Relaxed structures: I4/mcm Hf2Si(101) on F-43m ZnSe(110)

5 cells of Hf2Si(101) on 6 of ZnSe(110), with [10-1] along [1-10]; the film is strained by +3.6% and −4.1% in the plane and +0.0% along its normal. The learned potential PET-MAD placed the film on the substrate, for up to three pairs of terminations. DFT then relaxed up to 6 Å on each side of the interface, with the rest of the substrate held and the rest of the film rigid, and the same atoms of each slab alone.

The interface (60 Hf, 60 Se, 30 Si and 60 Zn atoms), relaxed in r2SCAN+rVV10:
210
Lattice="-7.9828 0 0 -3.9914 -16.9341 0 0 0 44.8" pbc="T T F"
Se -7.986 -12.578 7.083
Se -3.995 -12.578 7.083
Se -7.986 -6.933 7.083
Se -3.995 -6.933 7.083
Se -7.986 -1.288 7.083
Se -3.995 -1.288 7.083
Zn -9.983 -13.698 7.716
Zn -5.992 -13.698 7.716
Zn -5.992 -8.054 7.716
Zn -2 -8.054 7.716
Zn -5.992 -2.409 7.716
Zn -2 -2.409 7.716
Zn -7.982 -11.302 9.152
Zn -3.991 -11.302 9.152
Zn -7.982 -5.657 9.152
Zn -3.991 -5.657 9.152
Zn -7.982 -0.012 9.152
Zn -3.991 -0.012 9.152
Se -9.979 -15.526 9.253
Se -5.988 -15.526 9.253
Se -9.979 -9.882 9.253
Se -5.988 -9.882 9.253
Se -5.988 -4.237 9.253
Se -1.996 -4.237 9.253
Se -7.982 -12.682 11.208
Se -3.991 -12.682 11.208
Se -7.982 -7.038 11.208
Se -3.991 -7.038 11.208
Se -7.982 -1.393 11.208
Se -3.991 -1.393 11.208
Zn -9.977 -14.101 11.252
Zn -5.986 -14.101 11.252
Zn -5.986 -8.457 11.252
Zn -1.994 -8.457 11.252
Zn -5.986 -2.812 11.252
Zn -1.994 -2.812 11.252
Se -9.979 -15.523 13.221
Se -5.987 -15.523 13.221
Zn -7.983 -11.289 13.221
Zn -3.991 -11.289 13.221
Se -9.979 -9.878 13.221
Se -5.987 -9.878 13.221
Zn -7.983 -5.645 13.221
Zn -3.991 -5.645 13.221
Se -5.987 -4.234 13.221
Se -1.996 -4.234 13.221
Zn -3.991 0 13.221
Zn 0 0 13.221
Zn -9.979 -14.112 15.217
Zn -5.987 -14.112 15.217
Se -7.983 -12.701 15.217
Se -3.991 -12.701 15.217
Zn -5.987 -8.467 15.217
Zn -1.996 -8.467 15.217
Se -7.983 -7.056 15.217
Se -3.991 -7.056 15.217
Zn -5.987 -2.822 15.217
Zn -1.996 -2.822 15.217
Se -7.983 -1.411 15.217
Se -3.991 -1.411 15.217
Se -9.979 -15.523 17.213
Se -5.987 -15.523 17.213
Zn -7.983 -11.289 17.213
Zn -3.991 -11.289 17.213
Se -9.979 -9.878 17.213
Se -5.987 -9.878 17.213
Zn -7.983 -5.645 17.213
Zn -3.991 -5.645 17.213
Se -5.987 -4.234 17.213
Se -1.996 -4.234 17.213
Zn -3.991 0 17.213
Zn 0 0 17.213
Zn -9.979 -14.112 19.208
Zn -5.987 -14.112 19.208
Se -7.983 -12.701 19.208
Se -3.991 -12.701 19.208
Zn -5.987 -8.467 19.208
Zn -1.996 -8.467 19.208
Se -7.983 -7.056 19.208
Se -3.991 -7.056 19.208
Zn -5.987 -2.822 19.208
Zn -1.996 -2.822 19.208
Se -7.983 -1.411 19.208
Se -3.991 -1.411 19.208
Se -9.994 -9.984 21.07
Zn -8.011 -5.557 21.12
Se -2.027 -4.205 21.146
Se -5.976 -15.602 21.199
Zn -7.942 -11.28 21.202
Se -5.934 -9.928 21.173
Zn -3.993 -5.678 21.221
Se -5.978 -4.248 21.168
Zn -4.04 -0.004 21.214
Se -10 -15.491 21.288
Zn -3.987 -11.398 21.331
Zn -7.946 -0.087 21.325
Zn -2.109 -8.331 22.83
Se -8.018 -7.103 22.942
Zn -5.899 -8.344 22.99
Zn -1.991 -2.704 23.044
Zn -5.933 -14.15 23.128
Zn -9.968 -13.962 23.221
Se -7.874 -12.636 23.233
Se -4.001 -6.944 23.24
Zn -6.053 -2.965 23.2
Se -4.083 -1.466 23.197
Se -4.04 -12.713 23.488
Se -7.934 -1.474 23.495
Se -10.235 -10.015 24.589
Se -2.22 -4.478 24.783
Zn -8.024 -10.943 25.042
Se -5.813 -15.712 25.108
Se -6.263 -9.243 25.237
Zn -8.512 -6.249 25.154
Zn -3.803 -0.109 25.19
Se -6.103 -4.572 25.256
Se -9.308 -14.972 25.415
Zn -4.043 -12.307 26.197
Zn -4.019 -5.601 26.239
Zn -7.966 -2.055 26.244
Hf -6.551 -7.05 26.945
Hf -10.334 -16.852 27.007
Hf -6.551 -13.8 26.956
Hf -10.3 -10.137 27.055
Hf -2.434 -3.369 27.087
Si -3.927 -7.85 27.403
Si -3.954 -1.114 27.404
Si -3.988 -14.6 27.472
Si -7.911 -11.355 27.465
Si -8.002 -4.528 27.497
Hf -5.531 -16.82 27.623
Hf -5.51 -10.096 27.669
Hf -5.535 -3.385 27.678
Hf -9.496 -13.581 27.815
Hf -9.486 -6.735 27.812
Hf -3.976 -12.303 28.974
Hf -7.987 -2.142 28.974
Hf -7.972 -15.729 29.082
Hf -7.982 -8.95 29.066
Hf -3.998 -5.521 29.062
Si -5.492 -14.634 29.372
Si -9.473 -11.284 29.425
Si -5.482 -7.867 29.363
Si -1.5 -4.467 29.435
Si -5.515 -1.097 29.385
Hf -7.01 -5.595 29.744
Hf -11.006 -15.718 29.769
Hf -7.008 -12.385 29.777
Hf -3.006 -8.941 29.772
Hf -3.037 -2.172 29.793
Hf -5.537 -10.175 31.033
Hf -5.54 -3.395 31.03
Hf -1.556 -0.01 31.044
Hf -9.531 -13.557 31.067
Hf -9.527 -6.772 31.068
Si -7.053 -14.636 31.443
Si -3.064 -11.259 31.424
Si -7.046 -7.87 31.43
Si -7.058 -1.097 31.41
Si -3.064 -4.467 31.453
Hf -4.589 -13.552 31.818
Hf -8.572 -10.17 31.801
Hf -4.588 -6.764 31.802
Hf -8.575 -3.387 31.829
Hf -4.591 -0.005 31.789
Hf -11.081 -15.715 33.051
Hf -7.09 -12.328 33.051
Hf -3.099 -8.941 33.051
Hf -7.09 -5.554 33.051
Hf -3.099 -2.168 33.051
Si -8.608 -14.629 33.459
Si -4.617 -11.242 33.459
Si -8.608 -7.855 33.459
Si -4.617 -4.468 33.459
Si -0.625 -1.081 33.459
Hf -6.131 -15.717 33.835
Hf -10.123 -12.33 33.835
Hf -6.131 -8.944 33.835
Hf -2.14 -5.557 33.835
Hf -6.131 -2.17 33.835
Hf -8.658 -16.917 35.105
Hf -4.666 -13.53 35.105
Hf -8.658 -10.143 35.105
Hf -4.666 -6.756 35.105
Hf -8.658 -3.37 35.105
Si -10.176 -14.623 35.467
Si -6.185 -11.236 35.467
Si -2.193 -7.849 35.467
Si -6.185 -4.462 35.467
Si -2.193 -1.075 35.467
Hf -7.687 -13.556 35.898
Hf -3.696 -10.169 35.898
Hf -7.687 -6.782 35.898
Hf -3.696 -3.395 35.898
Hf -7.687 -0.008 35.898
Hf -6.137 -15.731 37.04
Hf -10.128 -12.344 37.04
Hf -6.137 -8.957 37.04
Hf -2.146 -5.57 37.04
Hf -6.137 -2.183 37.04
Si -3.724 -14.555 37.607
Si -7.716 -11.168 37.607
Si -3.724 -7.781 37.607
Si -7.716 -4.394 37.607
Si -3.724 -1.007 37.607
Hf -9.266 -15.737 37.748
Hf -5.275 -12.35 37.748
Hf -9.266 -8.964 37.748
Hf -5.275 -5.577 37.748
Hf -1.283 -2.19 37.748

The strained slab of I4/mcm Hf2Si(101) alone (60 Hf and 30 Si atoms), relaxed in r2SCAN+rVV10:
90
Lattice="-7.9828 0 0 -3.9914 -16.9341 0 0 0 24" pbc="T T F"
Hf -6.449 -13.645 6.698
Hf -2.457 -10.258 6.698
Hf -6.449 -6.871 6.698
Hf -2.457 -3.484 6.698
Hf -6.448 -0.097 6.698
Si -3.941 -14.709 6.864
Si -7.933 -11.323 6.864
Si -3.941 -7.936 6.864
Si -7.933 -4.549 6.864
Si -3.941 -1.162 6.864
Hf -9.505 -13.549 7.4
Hf -5.514 -10.162 7.4
Hf -9.505 -6.775 7.4
Hf -5.514 -3.388 7.4
Hf -1.522 -0.001 7.4
Hf -7.959 -15.738 8.539
Hf -3.967 -12.351 8.539
Hf -7.959 -8.964 8.539
Hf -3.967 -5.578 8.539
Hf -7.959 -2.191 8.539
Si -5.463 -14.68 8.979
Si -9.454 -11.293 8.979
Si -5.463 -7.906 8.979
Si -1.471 -4.519 8.979
Si -5.463 -1.132 8.979
Hf -10.975 -15.768 9.326
Hf -6.983 -12.381 9.326
Hf -2.992 -8.994 9.326
Hf -6.983 -5.608 9.326
Hf -2.992 -2.221 9.326
Hf -9.519 -13.584 10.616
Hf -5.527 -10.198 10.616
Hf -9.519 -6.811 10.616
Hf -5.527 -3.424 10.616
Hf -1.536 -0.037 10.616
Si -7.037 -14.673 10.978
Si -3.046 -11.286 10.978
Si -7.037 -7.899 10.978
Si -3.046 -4.512 10.978
Si -7.037 -1.125 10.978
Hf -4.578 -13.579 11.371
Hf -8.569 -10.192 11.371
Hf -4.578 -6.805 11.371
Hf -8.569 -3.419 11.371
Hf -4.578 -0.032 11.371
Hf -11.066 -15.742 12.611
Hf -7.075 -12.356 12.611
Hf -3.083 -8.969 12.611
Hf -7.075 -5.582 12.611
Hf -3.083 -2.195 12.611
Si -8.593 -14.656 13.018
Si -4.602 -11.269 13.018
Si -8.593 -7.882 13.018
Si -4.602 -4.496 13.018
Si -0.61 -1.109 13.018
Hf -6.116 -15.745 13.394
Hf -10.108 -12.358 13.394
Hf -6.116 -8.971 13.394
Hf -2.125 -5.584 13.394
Hf -6.116 -2.197 13.394
Hf -4.651 -13.558 14.664
Hf -8.642 -10.171 14.664
Hf -4.651 -6.784 14.664
Hf -8.642 -3.397 14.664
Hf -4.651 -0.01 14.664
Si -10.161 -14.65 15.026
Si -6.17 -11.264 15.026
Si -2.178 -7.877 15.026
Si -6.17 -4.49 15.026
Si -2.178 -1.103 15.026
Hf -7.672 -13.583 15.457
Hf -3.68 -10.196 15.457
Hf -7.672 -6.809 15.457
Hf -3.68 -3.423 15.457
Hf -7.672 -0.036 15.457
Hf -6.122 -15.758 16.599
Hf -10.113 -12.371 16.599
Hf -6.122 -8.985 16.599
Hf -2.13 -5.598 16.599
Hf -6.122 -2.211 16.599
Si -3.709 -14.582 17.167
Si -7.7 -11.195 17.167
Si -3.709 -7.808 17.167
Si -7.7 -4.422 17.167
Si -3.709 -1.035 17.167
Hf -9.251 -15.765 17.307
Hf -5.26 -12.378 17.307
Hf -9.251 -8.991 17.307
Hf -5.26 -5.604 17.307
Hf -1.268 -2.217 17.307
